Relaxed structures: I41/amd TbAsO4(100) on R-3m RbTbS2(0001)

2 cells of TbAsO4(100) on 6 of RbTbS2(0001), with [010] along [1-100]; the film is strained by −0.4% and −3.6% in the plane and +1.6% along its normal. The learned potential PET-MAD placed the film on the substrate, for up to three pairs of terminations. DFT then relaxed up to 6 Å on each side of the interface, with the rest of the substrate held and the rest of the film rigid, and the same atoms of each slab alone.

The interface (24 As, 96 O, 18 Rb, 36 S and 42 Tb atoms), relaxed in r2SCAN+rVV10:
216
Lattice="-6.0929 -3.5177 0 6.0929 -10.5533 0 0 0 60.48" pbc="T T F"
Rb 2.004 -10.569 7.663
Rb -0.027 -7.052 7.663
Rb -2.058 -3.534 7.663
S 0.004 -11.721 9.733
S 4.049 -11.731 9.707
S -2.027 -8.203 9.733
S 2.018 -8.214 9.707
S -4.058 -4.685 9.733
S -0.013 -4.696 9.707
Tb 2.007 -12.91 11.203
Tb -0.024 -9.392 11.203
Tb 4.074 -9.375 11.157
Tb -2.055 -5.875 11.203
Tb 2.043 -5.857 11.157
Tb 0.012 -2.339 11.157
S 6.075 -10.561 12.658
S 2.043 -10.543 12.659
S 0.012 -7.026 12.659
S 4.045 -7.043 12.658
S -2.019 -3.508 12.659
S 2.014 -3.525 12.658
Rb 0 -11.726 14.965
Rb -2.031 -8.208 14.965
Rb 2.031 -8.208 14.965
Rb -4.062 -4.69 14.965
Rb 0 -4.69 14.965
Rb -2.031 -1.173 14.965
S 0 -9.381 17.292
S 4.062 -9.381 17.292
S -2.031 -5.863 17.292
S 2.031 -5.863 17.292
S -4.062 -2.345 17.292
S 0 -2.345 17.292
Tb 2.031 -10.553 18.77
Tb 0 -7.035 18.77
Tb 4.062 -7.035 18.77
Tb -2.031 -3.518 18.77
Tb 2.031 -3.518 18.77
Tb 0 0 18.77
S 0 -11.726 20.248
S -2.031 -8.208 20.248
S 2.031 -8.208 20.248
S -4.062 -4.69 20.248
S 0 -4.69 20.248
S -2.031 -1.173 20.248
Rb 0 -9.381 22.575
Rb 4.062 -9.381 22.575
Rb -2.031 -5.863 22.575
Rb 2.031 -5.863 22.575
Rb -4.062 -2.345 22.575
Rb 0 -2.345 22.575
S 0.007 -14.061 24.907
S -2.018 -10.554 24.902
S 2.011 -10.567 24.906
S -4.054 -7.028 24.891
S -0.012 -7.048 24.888
S -2.052 -3.521 24.893
Tb 0.013 -4.679 26.347
Tb -0.018 -11.74 26.427
Tb -2.053 -8.228 26.39
Tb 2.045 -8.204 26.371
Tb -4.091 -4.697 26.404
Tb -2.021 -1.166 26.383
S 4.055 -9.383 27.836
S -2.028 -5.868 27.822
S -0.01 -2.359 27.849
S -0.005 -9.359 27.874
S 2.015 -5.865 27.853
S -4.046 -2.356 27.897
Rb 2.04 -10.507 29.928
Rb -0.047 -6.966 29.879
Rb -1.966 -3.63 29.918
O 0.514 -11.453 32.308
O 3.148 -9.002 32.31
O -2.498 -6.162 32.285
O 0.081 -3.731 32.287
O 0.158 -6.328 33.436
O -2.58 -3.571 33.438
O 3.202 -11.599 33.455
As -0.056 -10.466 33.513
O 5.383 -10.321 33.541
O -1.716 -10.129 33.536
As 3.723 -9.984 33.518
O 0.465 -8.851 33.453
As -3.093 -5.19 33.492
O 2.332 -5.038 33.508
O -4.756 -4.86 33.507
As 0.669 -4.708 33.492
Tb 1.428 -13.053 33.673
Tb -1.621 -7.775 33.679
Tb 2.241 -7.399 33.679
Tb -0.804 -2.121 33.679
O 0.455 -11.291 34.913
O 3.213 -9.159 34.917
O -2.594 -6.013 34.901
O 0.167 -3.888 34.9
O -1.363 -8.181 35.886
O 1.981 -6.991 35.886
O -4.409 -2.908 35.884
O -1.064 -1.719 35.887
Tb 0.682 -11.746 37.18
As 4.509 -11.339 37.191
O 2.856 -11.063 37.199
O -1.424 -10.687 37.171
O 5.09 -9.766 37.172
O 0.81 -9.389 37.199
As -0.844 -9.114 37.19
Tb 2.983 -8.706 37.182
Tb -2.365 -6.469 37.179
As 1.462 -6.061 37.191
O -0.191 -5.786 37.199
O -4.471 -5.411 37.17
O 2.042 -4.488 37.171
O -2.237 -4.114 37.198
As -3.891 -3.838 37.189
Tb -0.064 -3.431 37.179
O -1.389 -8.21 38.486
O 2.007 -6.966 38.487
O -4.436 -2.933 38.486
O -1.039 -1.69 38.487
O 0.484 -11.364 39.459
O 3.181 -9.089 39.458
O -2.562 -6.087 39.459
O 0.134 -3.813 39.458
Tb 1.459 -13.086 40.768
O 3.171 -11.569 40.768
As -0.071 -10.465 40.769
O 5.39 -10.29 40.768
O -1.727 -10.162 40.769
As 3.734 -9.99 40.767
O 0.493 -8.887 40.768
Tb -1.587 -7.809 40.768
Tb 2.204 -7.368 40.768
O 0.124 -6.292 40.768
As -3.118 -5.188 40.769
O 2.344 -5.013 40.768
O -4.774 -4.885 40.769
As 0.687 -4.714 40.767
O -2.554 -3.61 40.768
Tb -0.843 -2.091 40.768
O 0.484 -11.364 42.078
O 3.18 -9.089 42.077
O -2.562 -6.087 42.078
O 0.134 -3.813 42.077
O -1.389 -8.21 43.049
O 2.007 -6.966 43.049
O -4.435 -2.933 43.049
O -1.039 -1.69 43.049
Tb 0.681 -11.765 44.359
As 4.498 -11.344 44.359
O 2.842 -11.041 44.359
O -1.399 -10.689 44.358
O 5.062 -9.766 44.359
O 0.821 -9.41 44.359
As -0.836 -9.111 44.358
Tb 2.982 -8.688 44.358
Tb -2.366 -6.489 44.359
As 1.452 -6.067 44.359
O -0.204 -5.765 44.359
O -4.445 -5.413 44.358
O 2.016 -4.49 44.359
O -2.226 -4.133 44.359
As -3.883 -3.834 44.358
Tb -0.064 -3.412 44.358
O -1.389 -8.21 45.668
O 2.007 -6.966 45.669
O -4.436 -2.933 45.668
O -1.039 -1.69 45.669
O 0.484 -11.364 46.64
O 3.181 -9.089 46.64
O -2.562 -6.087 46.64
O 0.134 -3.813 46.64
Tb 1.459 -13.1 47.949
O 3.149 -11.574 47.936
As -0.064 -10.454 47.933
O 5.381 -10.272 47.926
O -1.717 -10.181 47.926
As 3.727 -10 47.932
O 0.514 -8.881 47.935
Tb -1.587 -7.824 47.949
Tb 2.206 -7.352 47.949
O 0.103 -6.297 47.936
As -3.11 -5.178 47.933
O 2.334 -4.996 47.926
O -4.763 -4.904 47.926
As 0.681 -4.724 47.932
O -2.533 -3.604 47.935
Tb -0.841 -2.076 47.949
O 0.468 -11.381 49.231
O 3.196 -9.072 49.229
O -2.578 -6.104 49.231
O 0.149 -3.796 49.229
O -1.337 -8.267 50.199
O 1.954 -6.913 50.199
O -4.383 -2.991 50.199
O -1.093 -1.637 50.199
Tb 0.713 -11.811 51.431
Tb 2.949 -8.647 51.431
Tb -2.333 -6.534 51.431
Tb -0.098 -3.371 51.431
As 4.509 -11.35 51.602
O 2.849 -11.001 51.602
O -1.373 -10.723 51.605
O 5.035 -9.737 51.608
O 0.813 -9.458 51.604
As -0.848 -9.11 51.601
As 1.462 -6.073 51.602
O -0.198 -5.724 51.602
O -4.42 -5.447 51.605
O 1.988 -4.46 51.608
O -2.234 -4.182 51.604
As -3.895 -3.833 51.601
O -1.419 -8.117 52.798
O 2.033 -7.067 52.8
O -4.466 -2.84 52.798
O -1.014 -1.79 52.8

The strained slab of I41/amd TbAsO4(100) alone (24 As, 96 O and 24 Tb atoms), relaxed in r2SCAN+rVV10:
144
Lattice="-6.0929 -3.5177 0 6.0929 -10.5533 0 0 0 33.6" pbc="T T F"
O 0.506 -11.459 6.544
O 3.154 -8.998 6.545
O -2.54 -6.182 6.544
O 0.107 -3.721 6.545
O 3.192 -11.596 7.738
As -0.059 -10.472 7.746
O 5.38 -10.332 7.746
O -1.719 -10.125 7.746
As 3.72 -9.985 7.747
O 0.468 -8.86 7.737
O 0.146 -6.319 7.739
As -3.106 -5.195 7.746
O 2.333 -5.055 7.745
O -4.766 -4.848 7.745
As 0.673 -4.708 7.747
O -2.578 -3.584 7.737
Tb 1.429 -13.05 7.913
Tb -1.618 -7.773 7.913
Tb 2.232 -7.407 7.913
Tb -0.814 -2.13 7.913
O 0.428 -11.304 9.153
O 3.233 -9.152 9.154
O -2.619 -6.027 9.153
O 0.187 -3.875 9.154
O -1.375 -8.191 10.126
O 1.99 -6.987 10.127
O -4.421 -2.914 10.126
O -1.056 -1.71 10.127
Tb 0.679 -11.747 11.411
As 4.508 -11.338 11.428
O 2.855 -11.066 11.434
O -1.425 -10.688 11.42
O 5.087 -9.766 11.42
O 0.807 -9.388 11.432
As -0.846 -9.116 11.427
Tb 2.983 -8.707 11.411
Tb -2.367 -6.471 11.411
As 1.462 -6.062 11.428
O -0.191 -5.79 11.434
O -4.472 -5.411 11.42
O 2.041 -4.49 11.421
O -2.24 -4.111 11.432
As -3.893 -3.839 11.427
Tb -0.064 -3.43 11.411
O -1.39 -8.21 12.722
O 2.006 -6.967 12.724
O -4.437 -2.933 12.722
O -1.04 -1.69 12.724
O 0.483 -11.364 13.695
O 3.179 -9.089 13.695
O -2.564 -6.087 13.695
O 0.133 -3.813 13.695
Tb 1.458 -13.086 15.004
O 3.17 -11.569 15.004
As -0.073 -10.465 15.005
O 5.389 -10.29 15.004
O -1.729 -10.162 15.005
As 3.732 -9.991 15.004
O 0.492 -8.887 15.004
Tb -1.589 -7.809 15.004
Tb 2.203 -7.368 15.004
O 0.123 -6.292 15.004
As -3.119 -5.188 15.005
O 2.343 -5.013 15.004
O -4.775 -4.886 15.005
As 0.686 -4.714 15.004
O -2.555 -3.61 15.004
Tb -0.844 -2.092 15.004
O 0.483 -11.364 16.315
O 3.179 -9.089 16.313
O -2.563 -6.087 16.315
O 0.133 -3.813 16.313
O -1.39 -8.21 17.286
O 2.006 -6.967 17.286
O -4.437 -2.933 17.286
O -1.04 -1.69 17.286
Tb 0.679 -11.765 18.595
As 4.497 -11.344 18.596
O 2.841 -11.042 18.596
O -1.4 -10.689 18.595
O 5.061 -9.767 18.595
O 0.819 -9.41 18.595
As -0.837 -9.111 18.595
Tb 2.981 -8.689 18.595
Tb -2.367 -6.489 18.595
As 1.451 -6.068 18.596
O -0.205 -5.765 18.596
O -4.447 -5.413 18.595
O 2.015 -4.49 18.595
O -2.227 -4.134 18.595
As -3.884 -3.834 18.595
Tb -0.065 -3.412 18.595
O -1.39 -8.21 19.904
O 2.006 -6.967 19.906
O -4.437 -2.933 19.904
O -1.04 -1.69 19.906
O 0.483 -11.364 20.877
O 3.179 -9.089 20.877
O -2.564 -6.087 20.877
O 0.133 -3.813 20.877
Tb 1.458 -13.101 22.185
O 3.148 -11.574 22.172
As -0.065 -10.454 22.169
O 5.38 -10.272 22.162
O -1.718 -10.181 22.162
As 3.726 -10.001 22.169
O 0.513 -8.881 22.172
Tb -1.589 -7.824 22.185
Tb 2.204 -7.353 22.185
O 0.101 -6.297 22.172
As -3.111 -5.178 22.169
O 2.333 -4.996 22.162
O -4.765 -4.904 22.162
As 0.679 -4.724 22.169
O -2.534 -3.605 22.172
Tb -0.842 -2.076 22.185
O 0.467 -11.381 23.467
O 3.195 -9.072 23.465
O -2.579 -6.105 23.467
O 0.148 -3.796 23.465
O -1.338 -8.268 24.435
O 1.953 -6.913 24.436
O -4.385 -2.991 24.435
O -1.094 -1.637 24.436
Tb 0.712 -11.811 25.668
Tb 2.947 -8.648 25.668
Tb -2.334 -6.535 25.668
Tb -0.099 -3.371 25.668
As 4.507 -11.35 25.839
O 2.848 -11.001 25.838
O -1.374 -10.723 25.842
O 5.034 -9.737 25.844
O 0.811 -9.458 25.84
As -0.849 -9.11 25.838
As 1.461 -6.073 25.839
O -0.199 -5.724 25.838
O -4.421 -5.447 25.842
O 1.987 -4.46 25.844
O -2.235 -4.182 25.84
As -3.896 -3.834 25.838
O -1.42 -8.117 27.035
O 2.032 -7.067 27.036
O -4.467 -2.84 27.035
O -1.015 -1.791 27.036
